Relaxed structures: Fm-3m Pd(110) on Fm-3m HfB12(110)

11 cells of Pd(110) on 3 of HfB12(110), with [3-3-2] along [1-1-2]; the film is strained by −1.3% and −1.3% in the plane and +1.8% along its normal. The learned potential PET-MAD placed the film on the substrate, for up to three pairs of terminations. DFT then relaxed up to 6 Å on each side of the interface, with the rest of the substrate held and the rest of the film rigid, and the same atoms of each slab alone.

The interface (B144Hf12Pd99), relaxed in r2SCAN+rVV10:
255
Lattice="5.2068 7.3636 0 -10.4137 7.3636 0 0 0 35.84" pbc="T T F"
B -1.158 2.258 6.713
B -6.366 5.118 6.718
B -1.159 5.118 6.718
B -6.364 9.621 6.713
B -1.158 9.621 6.713
B -6.366 12.481 6.718
B -0.507 3.687 6.968
B -5.714 11.051 6.968
B -0.507 11.051 6.968
B -7.129 6.425 7.282
B -1.922 6.425 7.282
B 3.285 6.425 7.282
B -7.119 8.308 7.278
B -1.912 8.308 7.278
B 3.295 8.308 7.278
B -5.829 7.364 8.08
B -0.623 7.364 8.08
B 4.584 7.364 8.08
B -9.322 7.364 8.203
B -4.115 7.364 8.203
B 1.092 7.365 8.203
Hf -2.424 3.685 8.413
Hf -7.63 11.049 8.413
Hf -2.424 11.049 8.413
B -8.443 6.011 8.649
B -3.236 6.011 8.649
B 1.971 6.011 8.649
B -8.444 8.72 8.646
B -3.237 8.72 8.646
B 1.97 8.72 8.646
B -0.037 3.684 8.685
B -5.244 11.047 8.685
B -0.037 11.047 8.685
B -1.582 1.178 9
B -6.79 6.188 9.001
B -1.583 6.188 9.001
B 3.623 6.188 9.001
B -6.789 8.542 9
B -1.582 8.542 9
B 1.024 2.577 9.563
B -4.182 4.787 9.563
B 1.024 4.787 9.563
B -4.183 9.94 9.563
B 1.024 9.94 9.563
B -4.182 12.151 9.563
B -7.99 7.365 9.728
B -2.783 7.365 9.728
B 2.424 7.365 9.728
B -0.75 2.408 9.775
B -5.958 4.958 9.773
B -0.751 4.958 9.773
B -5.957 9.771 9.775
B -0.75 9.771 9.775
B -5.958 12.322 9.773
B -3.356 3.682 10.671
B -1.674 3.684 10.669
B 1.85 3.682 10.671
B -6.881 11.048 10.669
B -3.356 11.045 10.671
B -1.674 11.048 10.669
Hf -5.314 7.366 10.8
Hf -0.107 7.366 10.8
Hf 5.1 7.366 10.8
B 0.896 2.409 11.419
B -4.309 4.954 11.419
B 0.898 4.954 11.419
B -7.873 7.364 11.421
B -2.666 7.364 11.421
B 2.541 7.364 11.421
B -4.311 9.773 11.419
B 0.896 9.773 11.419
B -4.309 12.318 11.419
B -0.844 2.417 11.519
B -6.05 4.946 11.518
B -0.843 4.946 11.518
B -6.05 9.781 11.519
B -0.844 9.781 11.519
B -6.05 12.309 11.518
B -1.758 1.258 12.284
B -3.498 6.092 12.29
B -1.738 6.119 12.277
B 3.476 6.169 12.262
B -3.514 8.573 12.258
B -1.738 8.59 12.323
B 1.688 8.614 12.286
B 0.133 3.663 12.435
B -6.956 6.111 12.4
B 1.715 6.099 12.361
B -8.7 8.643 12.4
B -6.955 8.626 12.357
B -5.137 11.063 12.36
B -0.018 11.053 12.414
B -3.496 13.47 12.408
Hf -2.588 3.675 12.997
Hf -2.6 10.849 12.957
Hf -7.634 11.139 13.024
B -4.363 7.319 13.196
B -0.857 7.322 13.187
B -9.635 7.379 13.226
B -6.049 7.394 13.218
B 0.808 7.389 13.194
B 4.303 7.422 13.204
B -1.741 5.987 14.045
B 3.333 6.166 14.008
B -3.407 8.56 13.985
B 1.674 8.743 14.045
B -5.03 11.137 14.026
B -1.786 1.341 14.07
B -3.49 6.024 14.057
B -1.674 8.549 14.13
B -0.254 11.091 14.121
B 0.291 3.614 14.188
B 1.595 6.159 14.162
B -6.964 8.639 14.168
B -6.902 6.252 14.253
B -8.761 6.4 14.369
B -8.816 8.375 14.381
B -4.286 9.731 14.715
B -6.187 12.356 14.733
B -1.008 2.616 14.916
B -0.971 4.687 14.882
B -4.28 4.796 14.917
B -5.981 9.816 14.914
B 0.915 10.025 14.884
B -2.594 7.285 14.962
B 2.499 7.451 14.978
B -5.964 5.117 15.114
B -0.818 9.716 15.108
B -4.524 12.501 15.147
B 0.749 5.012 15.2
B 0.678 2.219 15.287
B -7.673 7.443 15.298
B -3.507 11.121 15.32
B -1.804 11.137 15.397
Hf -0.033 7.375 15.474
B 1.732 3.593 15.629
Hf 4.852 7.284 15.612
Hf -5.081 7.58 15.553
B -6.976 11.051 15.587
B -3.531 3.715 16.187
B -1.8 3.693 16.177
B -4.232 9.92 16.404
B -5.945 12.265 16.421
B -0.572 5.105 16.5
B -4.74 5.196 16.537
B 0.453 9.668 16.49
B -0.683 2.23 16.57
B -2.611 7.361 16.658
B 2.467 7.43 16.691
B -6.439 4.583 16.802
B -1.337 10.146 16.817
B -5.804 10.513 16.759
B -4.405 11.603 16.773
B 1.03 2.731 17.023
B 1.178 4.593 16.983
Pd -7.663 7.522 17.409
Pd 3.055 5.686 17.747
B -6.148 6.151 17.651
Pd -1.113 6.541 17.836
Pd -2.95 9.114 17.757
Pd 0.932 8.249 17.855
Pd -7.431 10.157 17.941
Pd -4.774 3.698 18.045
Pd -4.043 6.546 18.014
Pd 3.855 8.262 18.025
Pd -0.651 3.702 18.066
Pd -2.919 12.283 18.083
Pd -5.176 11.142 19.112
Pd 0.943 1.76 19.219
Pd -5.679 8.439 19.238
Pd -4.801 13.847 19.202
Pd 1.426 4.503 19.46
Pd -2.852 2.474 19.571
Pd -2.465 5.069 19.617
Pd -6.179 5.769 19.64
Pd -1.549 10.407 19.592
Pd 1.975 7.073 19.799
Pd -2.01 7.793 19.825
Pd -7.902 7.477 20.727
Pd -7.287 10.111 20.747
Pd 3.677 5.38 20.814
Pd -1.079 0.767 20.854
Pd -0.675 3.429 20.891
Pd -0.263 6.089 20.887
Pd 0.212 8.779 20.887
Pd -3.746 9.498 20.859
Pd -3.235 12.163 20.854
Pd -4.569 4.069 20.953
Pd -4.129 6.79 20.954
Pd 0.981 1.773 22.229
Pd 1.455 4.442 22.234
Pd -2.848 2.406 22.291
Pd -2.398 5.096 22.311
Pd -6.249 5.767 22.323
Pd -5.79 8.437 22.254
Pd -1.508 10.449 22.284
Pd -5.264 11.123 22.288
Pd -4.745 13.828 22.281
Pd 1.888 7.105 22.367
Pd -1.938 7.784 22.389
Pd -0.746 3.426 23.701
Pd -4.533 4.095 23.701
Pd 3.514 5.434 23.701
Pd -0.272 6.104 23.701
Pd -4.059 6.773 23.701
Pd -7.846 7.442 23.701
Pd 3.988 8.112 23.701
Pd 0.201 8.781 23.701
Pd -3.586 9.451 23.701
Pd -7.373 10.12 23.701
Pd -3.113 12.128 23.701
Pd 0.911 1.752 25.073
Pd -2.875 2.422 25.073
Pd 1.385 4.43 25.073
Pd -2.402 5.099 25.073
Pd -6.189 5.769 25.073
Pd 1.858 7.108 25.073
Pd -1.929 7.777 25.073
Pd -5.715 8.446 25.073
Pd -1.455 10.455 25.073
Pd -5.242 11.124 25.073
Pd -4.769 13.802 25.073
Pd -0.745 3.428 26.471
Pd -4.532 4.098 26.471
Pd 3.515 5.436 26.471
Pd -0.271 6.106 26.471
Pd -4.058 6.775 26.471
Pd -7.845 7.445 26.471
Pd 3.989 8.114 26.471
Pd 0.202 8.784 26.471
Pd -3.585 9.453 26.471
Pd -7.372 10.122 26.471
Pd -3.112 12.131 26.471
Pd 0.913 1.752 27.899
Pd -2.874 2.422 27.899
Pd 1.386 4.43 27.899
Pd -2.4 5.099 27.899
Pd -6.187 5.769 27.899
Pd 1.86 7.108 27.899
Pd -1.927 7.777 27.899
Pd -5.714 8.446 27.899
Pd -1.454 10.455 27.899
Pd -5.241 11.124 27.899
Pd -4.767 13.802 27.899
Pd -0.742 3.424 29.206
Pd -4.529 4.094 29.206
Pd 3.518 5.433 29.206
Pd -0.269 6.102 29.206
Pd -4.056 6.771 29.206
Pd -7.843 7.441 29.206
Pd 3.991 8.11 29.206
Pd 0.204 8.78 29.206
Pd -3.583 9.449 29.206
Pd -7.369 10.118 29.206
Pd -3.109 12.127 29.206

The strained slab of Fm-3m Pd(110) alone (Pd99), relaxed in r2SCAN+rVV10:
99
Lattice="5.2068 7.3636 0 -10.4137 7.3636 0 0 0 25.6" pbc="T T F"
Pd -0.747 3.443 7.288
Pd -4.535 4.112 7.288
Pd 3.512 5.452 7.288
Pd -0.274 6.121 7.288
Pd -4.062 6.79 7.288
Pd -7.848 7.46 7.287
Pd 3.986 8.129 7.288
Pd 0.198 8.798 7.288
Pd -3.588 9.467 7.287
Pd -7.375 10.138 7.287
Pd -3.115 12.145 7.287
Pd 0.909 1.77 8.585
Pd -2.878 2.439 8.585
Pd 1.382 4.447 8.585
Pd -2.405 5.116 8.585
Pd -6.192 5.786 8.585
Pd 1.855 7.125 8.586
Pd -1.932 7.794 8.585
Pd -5.719 8.463 8.584
Pd -1.459 10.472 8.585
Pd -5.245 11.141 8.585
Pd -4.771 13.819 8.585
Pd -0.749 3.443 10.015
Pd -4.536 4.112 10.015
Pd 3.512 5.451 10.016
Pd -0.276 6.121 10.016
Pd -4.063 6.79 10.015
Pd -7.849 7.46 10.015
Pd 3.985 8.129 10.015
Pd 0.198 8.798 10.015
Pd -3.589 9.467 10.015
Pd -7.375 10.137 10.015
Pd -3.116 12.145 10.015
Pd 0.908 1.77 11.403
Pd -2.879 2.439 11.403
Pd 1.381 4.447 11.403
Pd -2.406 5.117 11.403
Pd -6.193 5.786 11.403
Pd 1.855 7.125 11.403
Pd -1.933 7.794 11.403
Pd -5.719 8.463 11.403
Pd -1.459 10.472 11.403
Pd -5.246 11.141 11.403
Pd -4.772 13.819 11.404
Pd -0.749 3.443 12.806
Pd -4.536 4.113 12.806
Pd 3.511 5.452 12.806
Pd -0.276 6.121 12.806
Pd -4.062 6.79 12.806
Pd -7.849 7.46 12.806
Pd 3.984 8.129 12.806
Pd 0.198 8.799 12.806
Pd -3.589 9.468 12.806
Pd -7.376 10.137 12.806
Pd -3.116 12.146 12.806
Pd 0.908 1.77 14.178
Pd -2.878 2.439 14.178
Pd 1.382 4.447 14.178
Pd -2.405 5.117 14.178
Pd -6.192 5.786 14.178
Pd 1.855 7.125 14.178
Pd -1.932 7.795 14.178
Pd -5.718 8.464 14.178
Pd -1.458 10.472 14.178
Pd -5.245 11.142 14.178
Pd -4.772 13.819 14.178
Pd -0.748 3.446 15.577
Pd -4.535 4.115 15.577
Pd 3.512 5.454 15.577
Pd -0.275 6.123 15.577
Pd -4.061 6.793 15.577
Pd -7.848 7.462 15.577
Pd 3.986 8.132 15.577
Pd 0.199 8.801 15.577
Pd -3.588 9.47 15.577
Pd -7.375 10.14 15.577
Pd -3.115 12.148 15.577
Pd 0.91 1.77 17.005
Pd -2.877 2.439 17.005
Pd 1.383 4.447 17.005
Pd -2.404 5.117 17.005
Pd -6.19 5.786 17.005
Pd 1.857 7.125 17.005
Pd -1.93 7.795 17.005
Pd -5.717 8.464 17.005
Pd -1.457 10.472 17.005
Pd -5.244 11.142 17.005
Pd -4.77 13.819 17.005
Pd -0.746 3.442 18.311
Pd -4.532 4.111 18.311
Pd 3.514 5.45 18.311
Pd -0.272 6.119 18.311
Pd -4.059 6.789 18.311
Pd -7.846 7.458 18.311
Pd 3.988 8.128 18.311
Pd 0.201 8.797 18.311
Pd -3.586 9.466 18.311
Pd -7.372 10.136 18.311
Pd -3.112 12.144 18.311

The interface (B144Hf12Pd99), relaxed in r2SCAN+rVV10:
255
Lattice="5.2068 7.3636 0 -10.4137 7.3636 0 0 0 35.84" pbc="T T F"
B -0.619 2.184 7.106
B 0.958 2.848 7.062
B -4.241 4.519 7.058
B 0.966 4.519 7.058
B -5.807 5.2 7.097
B -0.6 5.2 7.097
B -8.244 7.362 7.063
B -3.037 7.362 7.063
B 2.17 7.362 7.063
B -5.826 9.548 7.106
B -0.619 9.548 7.106
B -4.249 10.212 7.062
B 0.958 10.212 7.062
B -4.241 11.883 7.058
B -5.807 12.563 7.097
B -6.855 6.418 7.455
B -1.648 6.419 7.455
B 3.558 6.419 7.455
B -6.857 8.317 7.467
B -1.65 8.317 7.467
B 3.557 8.317 7.467
B -3.411 5.884 7.738
B 1.796 5.884 7.738
B -8.628 8.838 7.728
B -3.421 8.838 7.728
B 1.786 8.838 7.728
B -3.411 13.248 7.738
B -0.379 3.688 7.8
B -5.586 11.052 7.8
B -0.379 11.052 7.8
B -9.445 7.361 8.423
B -4.239 7.361 8.423
B 0.968 7.361 8.423
B -5.936 7.361 8.599
B -0.729 7.361 8.599
B 4.478 7.361 8.599
Hf -2.585 3.681 8.864
Hf -7.792 11.045 8.864
Hf -2.585 11.045 8.864
B -1.703 1.242 9.427
B -6.913 6.12 9.424
B -1.706 6.12 9.424
B 3.5 6.12 9.424
B -6.91 8.605 9.427
B -1.703 8.605 9.427
B -0.099 3.683 9.497
B -3.459 6.088 9.494
B 1.748 6.088 9.494
B -8.668 8.637 9.492
B -3.461 8.637 9.492
B 1.746 8.637 9.492
B -5.306 11.047 9.497
B -0.099 11.047 9.497
B -3.459 13.452 9.494
B 0.878 2.441 10.331
B -4.33 4.924 10.333
B 0.876 4.924 10.333
B -6.099 4.973 10.348
B -0.892 4.973 10.348
B -7.811 7.363 10.345
B -2.604 7.363 10.345
B 2.603 7.363 10.345
B -4.329 9.805 10.331
B 0.878 9.805 10.331
B -6.099 12.336 10.348
B -4.33 12.288 10.333
B -0.888 2.39 10.351
B -6.095 9.754 10.351
B -0.888 9.754 10.351
Hf 0 0 11.222
B -3.439 3.682 11.222
B -1.768 3.682 11.222
B 1.768 3.682 11.222
Hf -5.207 7.364 11.222
Hf 0 7.364 11.222
B -6.975 11.045 11.222
B -3.439 11.045 11.222
B -1.768 11.045 11.222
B -2.595 7.341 12.048
B 2.612 7.315 12.002
B -7.788 7.424 12.026
B -0.902 2.402 12.104
B 0.873 2.501 12.148
B -4.369 4.896 12.112
B -0.952 4.945 12.141
B 0.833 4.88 12.129
B -6.12 4.981 12.109
B -4.31 9.782 12.133
B -0.955 9.756 12.13
B 0.827 9.797 12.103
B -6.08 12.246 12.146
B -4.311 12.332 12.11
B -6.067 9.865 12.154
B 1.706 8.574 12.844
B -3.552 6.138 12.865
B 1.733 6.056 12.9
B 3.51 6.088 12.918
B -8.672 6.186 12.917
B -6.876 8.644 12.928
B 3.48 8.566 12.9
B -8.66 8.693 12.943
B -6.898 6.194 12.97
B -3.516 8.55 12.977
B -1.766 8.596 13.043
B -0.116 11.026 13.016
B -0.129 3.685 13.055
B -1.828 6.033 13.081
B -5.111 11.069 13.1
Hf -2.639 3.493 13.621
Hf -2.621 11.252 13.583
B 4.429 7.355 13.745
Hf -7.792 11.037 13.654
B -0.796 7.33 13.754
B 0.888 7.316 13.79
B -9.52 7.445 13.812
B -6.007 7.426 13.891
B -4.315 7.279 14.005
B -3.322 5.814 14.533
B 1.767 8.66 14.584
B 1.796 5.956 14.676
B -8.619 6.204 14.717
B 3.572 6.179 14.689
B 3.527 8.486 14.708
B -3.479 8.594 14.743
B -8.676 8.773 14.74
B -6.93 8.769 14.695
B -0.345 10.957 14.731
B -0.251 3.707 14.767
B -6.863 6.194 14.79
B -1.631 6.315 14.875
B -1.693 8.276 14.913
B -4.929 11.115 14.861
B -4.235 4.552 15.371
B 0.916 9.91 15.43
B 2.484 7.317 15.497
B -0.839 2.291 15.604
B 0.865 2.634 15.605
B 1 4.692 15.579
B -2.944 7.188 15.61
B -7.78 7.499 15.606
B -6.132 9.945 15.636
B -5.952 5.01 15.694
B -0.748 5.101 15.74
B -4.43 9.675 15.702
B -5.997 12.422 15.655
B -4.27 12.477 15.732
B -0.774 9.545 15.776
B -1.724 10.941 15.913
B -3.387 10.998 15.908
Hf 0.202 7.344 16.157
Hf -10.236 7.396 16.214
B -1.605 3.73 16.274
Hf -5.375 7.587 16.351
B -3.239 3.565 16.478
B -7.135 11.397 16.476
B 1.63 3.725 17.02
Pd 3.054 8.005 17.343
Pd -4.606 4.84 17.48
Pd 0.699 9.495 17.585
Pd -3.307 9.556 17.601
Pd -2.8 12.165 17.581
Pd -0.277 2.574 17.662
Pd 0.067 5.29 17.714
Pd -3.177 6.949 17.669
Pd -7.703 7.378 17.701
Pd -6.934 9.874 17.759
Pd -6.502 12.835 17.81
Pd -1.008 7.688 18.765
Pd -2.154 4.93 19.063
Pd -5.302 8.297 19.063
Pd -1.185 10.442 19.131
Pd 1.832 4.153 19.198
Pd 1.88 6.877 19.208
Pd -4.895 11.039 19.167
Pd -4.437 13.696 19.162
Pd -2.536 2.34 19.293
Pd -6.019 5.768 19.286
Pd -9.11 8.915 19.331
Pd -3.654 6.655 20.442
Pd -3.191 9.278 20.438
Pd -0.405 3.284 20.527
Pd -4.255 4.03 20.481
Pd 4.257 7.963 20.467
Pd -0.052 5.91 20.581
Pd -7.516 7.345 20.64
Pd 0.514 8.728 20.596
Pd -6.943 9.956 20.597
Pd -2.827 12.007 20.588
Pd -6.569 12.683 20.569
Pd -2.119 4.963 21.935
Pd 2.164 6.981 21.945
Pd -1.611 7.66 21.918
Pd -5.315 8.297 21.93
Pd -1.148 10.349 21.949
Pd -2.55 2.303 21.979
Pd 1.714 4.301 21.952
Pd -5.84 5.647 21.977
Pd -9.193 9.007 21.998
Pd -4.885 10.989 21.969
Pd -4.472 13.702 21.957
Pd -0.421 3.304 23.363
Pd -4.208 3.974 23.363
Pd 0.052 5.982 23.363
Pd -3.735 6.651 23.363
Pd -7.521 7.321 23.363
Pd 4.312 7.99 23.363
Pd 0.525 8.66 23.363
Pd -3.261 9.329 23.363
Pd -7.048 9.998 23.363
Pd -2.788 12.007 23.363
Pd -6.575 12.676 23.363
Pd -2.551 2.3 24.735
Pd 1.709 4.308 24.735
Pd -2.077 4.978 24.735
Pd -5.864 5.647 24.735
Pd 2.183 6.986 24.735
Pd -1.604 7.655 24.735
Pd -5.391 8.325 24.735
Pd -9.178 8.994 24.735
Pd -1.131 10.333 24.735
Pd -4.917 11.002 24.735
Pd -4.444 13.68 24.735
Pd -0.42 3.307 26.134
Pd -4.207 3.976 26.134
Pd 0.053 5.984 26.134
Pd -3.734 6.654 26.134
Pd -7.52 7.323 26.134
Pd 4.313 7.992 26.134
Pd 0.526 8.662 26.134
Pd -3.26 9.331 26.134
Pd -7.047 10.001 26.134
Pd -2.787 12.009 26.134
Pd -6.574 12.678 26.134
Pd -2.549 2.3 27.562
Pd 1.711 4.308 27.562
Pd -2.076 4.978 27.562
Pd -5.863 5.647 27.562
Pd 2.184 6.986 27.562
Pd -1.603 7.655 27.562
Pd -5.389 8.325 27.562
Pd -9.176 8.994 27.562
Pd -1.129 10.333 27.562
Pd -4.916 11.003 27.562
Pd -4.443 13.68 27.562
Pd -0.418 3.303 28.868
Pd -4.205 3.972 28.868
Pd 0.055 5.98 28.868
Pd -3.731 6.65 28.868
Pd -7.518 7.319 28.868
Pd 4.316 7.989 28.868
Pd 0.529 8.658 28.868
Pd -3.258 9.327 28.868
Pd -7.045 9.997 28.868
Pd -2.785 12.005 28.868
Pd -6.571 12.675 28.868

The interface (B144Hf12Pd99), relaxed in r2SCAN+rVV10:
255
Lattice="5.2068 7.3636 0 -10.4137 7.3636 0 0 0 34.56" pbc="T T F"
B -3.465 3.676 6.508
B -1.723 3.676 6.508
B 1.742 3.676 6.508
Hf -10.405 7.362 6.54
Hf -5.198 7.362 6.54
Hf 0.009 7.362 6.54
B -6.93 11.04 6.508
B -3.465 11.04 6.508
B -1.723 11.04 6.508
B -0.825 2.289 6.78
B 0.835 2.297 6.783
B -6.033 5.064 6.795
B -4.369 5.055 6.802
B -0.826 5.064 6.795
B 0.838 5.055 6.802
B -6.032 9.653 6.78
B -4.372 9.661 6.783
B -0.825 9.653 6.78
B 0.835 9.661 6.783
B -6.033 12.428 6.795
B -4.369 12.419 6.802
B -7.818 7.365 6.888
B -2.611 7.365 6.888
B 2.596 7.365 6.888
B -0.007 3.675 7.656
B -6.914 6.196 7.747
B -1.707 6.196 7.747
B 3.5 6.196 7.747
B -6.915 8.532 7.744
B -1.708 8.532 7.744
B 3.499 8.532 7.744
B -5.214 11.039 7.656
B -0.007 11.039 7.656
B -8.696 6.181 7.754
B -3.489 6.181 7.754
B 1.718 6.181 7.754
B -8.696 8.546 7.75
B -3.489 8.546 7.75
B 1.718 8.546 7.75
B -9.569 7.366 8.78
B -6.044 7.365 8.782
B -4.362 7.366 8.78
B -0.837 7.365 8.782
B 0.845 7.366 8.78
B 4.37 7.365 8.782
Hf -2.601 3.687 8.902
Hf 2.606 3.687 8.902
Hf -2.601 11.051 8.902
B -5.207 3.682 9.405
B 0 3.682 9.405
B -5.207 11.045 9.405
B -1.732 1.29 9.536
B -6.938 6.078 9.539
B -3.471 6.077 9.542
B -1.731 6.078 9.539
B 1.735 6.077 9.542
B 3.475 6.078 9.539
B -8.679 8.653 9.54
B -6.938 8.654 9.536
B -3.473 8.653 9.54
B -1.732 8.654 9.536
B 1.734 8.653 9.54
B -3.471 13.441 9.542
B -0.88 2.459 10.361
B 0.882 2.461 10.361
B -6.088 4.905 10.36
B -4.325 4.905 10.36
B -0.881 4.905 10.36
B 0.882 4.905 10.36
B -7.808 7.366 10.414
B -2.601 7.366 10.414
B 2.606 7.366 10.414
B -6.087 9.823 10.361
B -4.325 9.825 10.361
B -0.88 9.823 10.361
B 0.882 9.825 10.361
B -6.088 12.268 10.36
B -4.325 12.268 10.36
Hf -5.193 7.327 11.108
Hf 5.098 7.327 11.123
Hf -0.069 7.453 11.196
B -3.447 3.707 11.295
B -1.759 3.688 11.293
B 1.786 3.684 11.285
B -6.947 11.025 11.295
B -3.415 11.023 11.261
B -1.744 11.059 11.275
B -6.086 5.015 12.11
B -4.342 5.013 12.12
B -8.036 7.331 12.136
B -2.621 7.386 12.12
B 2.59 7.382 12.111
B -6.068 9.7 12.142
B -0.863 9.783 12.106
B 0.895 9.792 12.127
B -6.023 12.294 12.139
B -0.811 2.476 12.17
B 0.952 2.451 12.226
B -0.862 4.902 12.198
B 0.918 4.953 12.186
B -4.308 9.792 12.188
B -4.263 12.183 12.235
B -1.705 1.293 12.936
B -5.196 3.712 12.921
B 3.509 6.139 12.903
B -6.904 6.272 12.919
B -6.902 8.393 12.909
B -1.747 8.629 12.949
B -1.775 6.093 13.002
B -3.567 6.22 13.018
B 1.75 8.663 13.027
B 1.787 6.087 13.128
B -3.512 8.61 13.129
B -5.231 10.972 13.116
B 0.131 3.707 13.155
B -8.627 8.663 13.216
B -3.429 13.34 13.195
Hf -2.49 10.952 13.595
Hf -7.713 11.087 13.599
Hf -2.674 3.808 13.682
B -9.71 7.31 13.835
B 0.776 7.4 13.753
B -0.907 7.381 13.865
B 4.23 7.38 13.993
B -4.492 7.379 14.148
B -6.208 7.333 14.198
B -5.057 3.608 14.568
B -7.15 5.862 14.618
B 3.297 5.965 14.609
B -7.256 8.76 14.57
B -1.837 1.516 14.661
B -1.81 8.752 14.691
B -1.701 6.037 14.781
B -3.459 6.092 14.84
B 0.412 3.709 14.93
B 1.62 8.388 14.869
B -5.205 10.964 14.851
B 1.576 6.489 14.967
B -8.936 8.261 15.009
B -3.542 8.635 14.991
B -3.723 13.663 14.973
B -6.247 4.551 15.436
B -0.911 4.68 15.435
B -4.432 4.873 15.443
B -1.038 10.098 15.443
B -1.032 2.891 15.476
B -7.515 7.306 15.512
B 3.008 7.433 15.471
B 0.636 9.593 15.481
B -6.56 10.052 15.524
B -6.432 11.98 15.592
B -2.434 7.374 15.677
B 0.581 2.141 15.918
B 0.755 5.275 15.883
B -4.691 12.374 15.854
B -5.053 9.443 16.045
Pd -3.354 10.508 16.239
Pd -4.468 7.353 16.494
Pd 2.173 3.653 16.597
Pd -0.8 6.759 16.821
Pd -1.399 1.433 16.982
Pd -2.936 13.042 16.951
Pd 3.208 6.127 17.101
Pd -8.143 8.373 17.188
Pd -1.397 4.121 17.344
Pd -5.14 4.832 17.322
Pd -0.254 9.464 17.307
Pd -5.263 11.922 17.942
Pd -5.782 9.317 17.96
Pd -2.553 8.537 18.228
Pd 0.901 5.249 18.31
Pd 1.529 7.839 18.415
Pd 0.508 2.58 18.456
Pd -2.958 5.902 18.483
Pd -5.047 14.56 18.466
Pd -3.376 3.138 18.588
Pd -6.477 6.723 18.605
Pd -1.972 11.165 18.588
Pd -7.584 10.926 19.49
Pd -0.741 6.915 19.727
Pd -1.589 1.524 19.84
Pd 3.188 6.191 19.8
Pd -4.07 10.279 19.826
Pd -1.177 4.246 19.939
Pd -4.456 7.641 19.873
Pd -8.204 8.314 19.884
Pd -0.261 9.523 19.919
Pd -3.491 12.942 19.858
Pd -4.982 4.883 19.964
Pd 0.563 2.589 21.219
Pd 1.036 5.226 21.152
Pd 1.458 7.875 21.215
Pd -2.353 8.583 21.223
Pd -6.136 9.289 21.204
Pd -5.664 11.941 21.21
Pd -3.284 3.199 21.293
Pd -2.812 5.914 21.268
Pd -6.596 6.598 21.302
Pd -1.892 11.257 21.298
Pd -5.155 14.617 21.259
Pd -1.621 1.556 22.655
Pd -1.148 4.234 22.655
Pd -4.935 4.903 22.655
Pd 3.112 6.242 22.655
Pd -0.675 6.911 22.655
Pd -4.461 7.581 22.655
Pd -8.248 8.25 22.655
Pd -0.201 9.589 22.655
Pd -3.988 10.258 22.655
Pd -7.775 10.928 22.655
Pd -3.515 12.936 22.655
Pd 0.509 2.56 24.027
Pd -3.277 3.229 24.027
Pd 0.983 5.238 24.027
Pd -2.804 5.907 24.027
Pd -6.591 6.577 24.027
Pd 1.456 7.915 24.027
Pd -2.331 8.585 24.027
Pd -6.117 9.254 24.027
Pd -1.857 11.262 24.027
Pd -5.644 11.932 24.027
Pd -5.171 14.61 24.027
Pd -1.62 1.558 25.426
Pd -1.147 4.236 25.426
Pd -4.934 4.905 25.426
Pd 3.113 6.244 25.426
Pd -0.674 6.914 25.426
Pd -4.46 7.583 25.426
Pd -8.247 8.252 25.426
Pd -0.2 9.591 25.426
Pd -3.987 10.261 25.426
Pd -7.774 10.93 25.426
Pd -3.514 12.938 25.426
Pd 0.511 2.56 26.854
Pd -3.276 3.229 26.854
Pd 0.984 5.238 26.854
Pd -2.803 5.907 26.854
Pd -6.589 6.577 26.854
Pd 1.457 7.915 26.854
Pd -2.329 8.585 26.854
Pd -6.116 9.254 26.854
Pd -1.856 11.262 26.854
Pd -5.643 11.932 26.854
Pd -5.169 14.61 26.854
Pd -1.618 1.554 28.16
Pd -1.145 4.232 28.16
Pd -4.931 4.901 28.16
Pd 3.116 6.24 28.16
Pd -0.671 6.91 28.16
Pd -4.458 7.579 28.16
Pd -8.245 8.248 28.16
Pd -0.198 9.587 28.16
Pd -3.985 10.257 28.16
Pd -7.772 10.926 28.16
Pd -3.511 12.934 28.16
